Cu2Hg2Sc2TeS5 (P1)

Cu2Hg2Sc2TeS5 was derived from CuHgInTe3 (Cm; itself a constructed crystal) by replacing 83.3% of the Te by S in an ordered pattern, then replacing In by Sc.

How was it computed?
The geometry is from r2SCAN (our DFT code, 500 eV cutoff). Single-point runs followed with the hybrid HSE06 (VASP). Values from PBEsol (our DFT code) follow a separate relaxation.

Computing times, on virtual CPUs of a shared AMD EPYC server
Method | k-points | One run
r2SCAN (our DFT code) | 4×4×4 | 2.4 min on 1 CPU
PBEsol (our DFT code) | 4×4×4 | 81 s on 1 CPU
r2SCAN+D3(BJ)+SOC (our DFT code) | 4×4×4 | 2.2 min on 4 CPUs
HSE06 (VASP) | 2×2×2 | not given
HISS+SOC (our DFT code) | 3×3×3 | 3.2 min on 12 CPUs
One run is the wall time to compute the 12-atom cell from scratch, at fixed geometry with those k-points, plus any analysis of its bands, orbitals and charges, which differs between methods. Semilocal runs correct the energies, forces and stresses of HISS+SOC (our DFT code) for a coarse k-mesh, and a single run's time leaves them out.

Spin-orbit coupling is left out of the properties listed below, though the crystal holds Hg and Te. The formation energy's elemental references include the S8 molecule.

Where are the atoms?
The crystal is triclinic (P1). Its primitive cell in extended XYZ format, in Å:
12
Lattice="-2.4712 -4.1212 5.2244 2.4727 -4.1186 -5.2215 6.673 2.0588 -0.044" pbc="T T T"
Cu -0.065 -8.064 0.18
Cu -0.049 -4.319 0.127
Sc 6.157 -4.109 -3.356
Sc 3.574 -4.102 1.54
S 4.324 -6.224 0.512
S 4.374 -1.991 0.556
S 7.129 -4.143 -1.1
S 3.719 -4.142 -3.139
S 1.193 -4.103 2.05
Te 7.074 -0.001 -1.127
Hg 3.024 -2.048 -1.79
Hg 2.885 -6.197 -1.768

What is known of its stability?
At 0 K, r2SCAN finds no imaginary vibration at the zone centre.

What does the calculation predict?
Property | r2SCAN | HSE06 | PBEsol
Band gap (eV) | 0.85 | 1.52 | 0.64
Formation energy (eV/atom) | −0.904 | n/a | −0.767
Volume per atom (Å³) | 23.86 | n/a | 23.11
Bulk modulus (GPa) | n/a | n/a | 63
Harmonic-mean electron mass (m_e) | 0.338 | n/a | 0.266

In r2SCAN the gap is nearly direct; the valence edge is mainly Cu d, Te p and S p. The hybrid HISS+SOC in our DFT code disagrees on the band gap, giving 1.93 eV.